Relaxed point defects in BeSnAsP (Cc)

Each is one defect in a periodic cell, named by the atoms that it adds and removes. Nearby atoms may have rearranged, and its site needn't be the most stable one. Unless it was free, the lattice is the bulk crystal's, which may come from another functional.

Ir in place of one Sn atom (As12Be12IrP12Sn11, charge -1), loosely relaxed in r2SCAN:
48
Lattice="-3.8721 -7.7935 5.5333 3.8721 -7.7935 -5.5333 7.8281 -3.8967 5.5293" pbc="T T T"
Sn 5.958 -8.825 -2.796
Be 1.964 -8.629 -2.727
Ir 2.055 -4.935 -2.554
P 4.147 -12.478 -1.42
As 3.768 -8.961 -1.396
Sn 4.017 -6.702 -0.101
Sn 0.097 -2.962 -0.082
Be 3.914 -10.791 -0.044
Be -0.025 -14.618 0.083
Sn 0.049 -10.703 0.095
Sn 7.948 -10.685 0.086
As 1.805 -6.593 1.311
P 2.22 -3.128 1.322
P 6.118 -14.81 1.389
As 1.839 -14.404 1.384
P 2.238 -10.906 1.368
As 5.678 -10.531 1.367
P 6.069 -7.008 1.379
P 10.015 -10.649 1.588
Sn 2.057 -8.78 2.72
Be 5.776 -8.699 2.73
Be 1.98 -4.799 2.716
Be 5.862 -16.508 2.759
Sn 5.996 -12.704 2.776
Be 2.081 -12.599 2.757
Sn -1.85 -4.884 2.754
Sn 5.956 -4.908 2.775
P 0.275 -12.441 3.924
As 7.638 -9 3.928
As -0.137 -8.953 4.123
P 4.128 -8.578 4.147
As 7.666 -16.753 4.161
P 4.166 -16.409 4.163
As 3.832 -12.919 4.198
P 8.084 -12.504 4.178
As 3.754 -5.056 4.152
Be 0.038 -10.815 5.433
Be 7.819 -10.76 5.456
Sn 4.021 -10.696 5.529
Be 3.934 -6.879 5.513
Sn 0.152 -6.781 5.521
Be 3.953 -14.76 5.589
P 6.134 -10.926 6.906
As 1.807 -10.535 6.89
As 5.754 -6.566 6.88
As 5.7 -14.649 7.119
Be 5.858 -12.621 8.334
P 4.156 -12.446 9.742

Ir in place of one Sn atom (As12Be12IrP12Sn11, charge +1), loosely relaxed in r2SCAN:
48
Lattice="-3.8721 -7.7935 5.5333 3.8721 -7.7935 -5.5333 7.8281 -3.8967 5.5293" pbc="T T T"
Sn 5.938 -8.806 -2.769
Ir 2.053 -4.908 -2.777
Be 1.946 -8.674 -2.705
P 4.144 -12.479 -1.394
As 3.744 -8.976 -1.382
Be -0.005 -14.635 0.036
Be 3.903 -10.798 -0.025
Sn 0.092 -10.716 0.036
Sn 7.899 -10.678 0.022
Be 0.048 -6.914 -0.018
Sn 3.979 -6.775 -0.026
Sn 0.134 -2.884 -0.015
P 6.119 -14.806 1.385
As 1.814 -14.42 1.375
P 2.22 -10.907 1.388
As 5.681 -10.528 1.378
P 6.096 -6.997 1.375
As 1.808 -6.62 1.38
P 2.223 -3.115 1.375
P 9.991 -10.738 1.528
Be 5.85 -16.504 2.735
Be 1.943 -12.608 2.72
Be 5.882 -8.707 2.702
Sn 5.94 -12.709 2.769
Sn 2.109 -8.799 2.767
Be -1.922 -8.673 2.827
Sn -1.831 -4.894 2.767
Sn 5.964 -4.897 2.765
Be 1.974 -4.8 2.753
P 0.093 -12.488 4.001
As 7.825 -8.96 4.01
As 7.656 -16.768 4.131
As -0.102 -8.954 4.14
P 4.167 -16.388 4.152
As 3.739 -12.895 4.174
P 8.041 -12.506 4.16
P 4.225 -8.581 4.163
As 3.776 -5.069 4.153
Be 3.911 -14.724 5.529
Be -0.007 -10.782 5.48
Sn 4.031 -10.695 5.532
Be 3.95 -6.879 5.519
Sn 0.15 -6.781 5.536
P 6.154 -10.921 6.889
As 1.806 -10.537 6.872
As 5.752 -6.581 6.881
As 5.723 -14.538 7.063
P 4.18 -12.443 9.709

Ir in place of one Sn atom (As12Be12IrP12Sn11, charge -3, atomic moments summing to 1.2 μB), loosely relaxed in r2SCAN:
48
Lattice="-3.8721 -7.7935 5.5333 3.8721 -7.7935 -5.5333 7.8281 -3.8967 5.5293" pbc="T T T"
Sn 5.964 -8.834 -2.777
Be 1.963 -8.64 -2.771
Ir 2.072 -4.921 -2.575
P 4.146 -12.474 -1.419
As 3.756 -8.961 -1.39
Sn 4.026 -6.677 -0.101
Sn 0.088 -2.997 -0.098
Be 3.921 -10.789 -0.038
Be -0.042 -14.663 0.085
Sn 0.001 -10.666 0.116
Sn 8.018 -10.706 0.102
As 1.785 -6.594 1.293
P 2.223 -3.136 1.323
P 6.118 -14.815 1.392
As 1.817 -14.406 1.387
P 2.235 -10.919 1.363
As 5.701 -10.522 1.353
P 6.1 -7.032 1.388
P 10.064 -10.689 1.612
Sn 2.058 -8.776 2.711
Be 5.82 -8.707 2.745
Be 1.97 -4.81 2.699
Be 5.868 -16.505 2.779
Sn 6.007 -12.695 2.787
Be 2.039 -12.594 2.758
Sn -1.873 -4.876 2.758
Sn 5.956 -4.926 2.773
P 0.259 -12.426 3.967
As 7.671 -9.024 3.957
As -0.151 -8.965 4.109
P 4.144 -8.57 4.138
As 3.734 -5.082 4.131
As 7.651 -16.76 4.19
P 4.184 -16.391 4.184
As 3.802 -12.905 4.172
P 8.109 -12.48 4.161
Be 0.047 -10.821 5.433
Be 7.804 -10.753 5.44
Sn 4.025 -10.689 5.523
Be 3.926 -6.888 5.51
Sn 0.139 -6.795 5.521
Be 3.97 -14.717 5.596
P 6.134 -10.905 6.906
As 1.813 -10.522 6.902
As 5.722 -6.568 6.889
As 5.668 -14.586 7.12
Be 5.843 -12.608 8.288
P 4.17 -12.461 9.732

Ir in place of one Sn atom (As12Be12IrP12Sn11, charge -2, atomic moments summing to 1.9 μB), loosely relaxed in r2SCAN:
48
Lattice="-3.8721 -7.7935 5.5333 3.8721 -7.7935 -5.5333 7.8281 -3.8967 5.5293" pbc="T T T"
Sn 5.942 -8.816 -2.754
Be 1.952 -8.651 -2.77
Ir 2.073 -4.921 -2.774
P 4.136 -12.478 -1.394
As 3.739 -8.953 -1.372
Sn 4.019 -6.701 -0.05
Sn 0.098 -2.964 -0.053
Be 3.908 -10.785 -0.018
Sn 0.023 -10.669 0.068
Sn 7.993 -10.696 0.061
As 1.796 -6.619 1.345
P 6.114 -14.803 1.39
As 1.798 -14.413 1.383
P 2.205 -10.911 1.375
As 5.713 -10.522 1.359
P 6.116 -7.03 1.391
P 2.21 -3.119 1.37
P 10.05 -10.767 1.508
Be 1.967 -4.813 2.731
Be 5.867 -16.502 2.767
Sn 5.978 -12.689 2.785
Be 1.928 -12.587 2.76
Sn 2.077 -8.792 2.752
Be 5.907 -8.718 2.762
Sn -1.859 -4.879 2.757
Sn 5.971 -4.927 2.772
P 0.128 -12.453 4.027
As 7.798 -8.997 4.031
As 3.748 -12.879 4.144
As -0.135 -8.969 4.133
P 4.19 -8.58 4.149
As 3.756 -5.074 4.139
As 7.659 -16.761 4.169
P 4.176 -16.379 4.17
P 8.085 -12.472 4.153
Be 0.022 -10.82 5.477
Be 7.831 -10.768 5.481
Sn 4.03 -10.694 5.529
Be 3.941 -6.886 5.515
Sn 0.13 -6.795 5.536
Be 7.802 -18.583 5.557
Be 3.954 -14.688 5.557
P 6.139 -10.906 6.911
As 1.818 -10.531 6.905
As 5.73 -6.572 6.899
As 5.698 -14.522 7.033
Be 5.878 -12.61 8.284
P 4.194 -12.481 9.705

Ir in place of one Sn atom (As12Be12IrP12Sn11, atomic moments summing to 0.6 μB), loosely relaxed in r2SCAN:
48
Lattice="-3.8721 -7.7935 5.5333 3.8721 -7.7935 -5.5333 7.8281 -3.8967 5.5293" pbc="T T T"
Sn 5.946 -8.813 -2.779
Be 1.955 -8.654 -2.72
Ir 2.054 -4.92 -2.68
P 4.146 -12.478 -1.404
As 3.754 -8.969 -1.39
Sn 3.997 -6.744 -0.06
Sn 0.121 -2.922 -0.053
Be 3.906 -10.793 -0.034
Be -0.013 -14.631 0.058
Sn 0.071 -10.709 0.066
Sn 7.921 -10.682 0.053
As 1.806 -6.607 1.348
P 6.118 -14.807 1.388
As 1.828 -14.412 1.38
P 2.227 -10.908 1.38
As 5.678 -10.529 1.372
P 6.082 -7.004 1.377
P 2.222 -3.121 1.351
P 9.999 -10.699 1.547
Be 5.856 -16.504 2.75
Be 2.009 -12.604 2.744
Sn 2.081 -8.79 2.745
Be 5.831 -8.704 2.72
Be 1.976 -4.799 2.735
Sn 5.968 -12.705 2.773
Be -1.943 -8.7 2.814
Sn -1.841 -4.891 2.765
Sn 5.963 -4.904 2.769
P 0.191 -12.468 3.975
As 7.724 -8.98 3.972
As 7.66 -16.762 4.149
As -0.119 -8.955 4.133
P 4.166 -16.397 4.159
As 3.784 -12.905 4.182
P 8.063 -12.508 4.168
P 4.174 -8.578 4.155
As 3.766 -5.061 4.151
Be 0.019 -10.798 5.46
Be 7.848 -10.785 5.483
Sn 4.027 -10.695 5.529
Be 3.942 -6.878 5.517
Sn 0.15 -6.782 5.528
Be 3.932 -14.736 5.559
P 6.144 -10.923 6.897
As 1.809 -10.533 6.885
As 5.756 -6.576 6.88
As 5.709 -14.586 7.078
P 4.173 -12.445 9.722
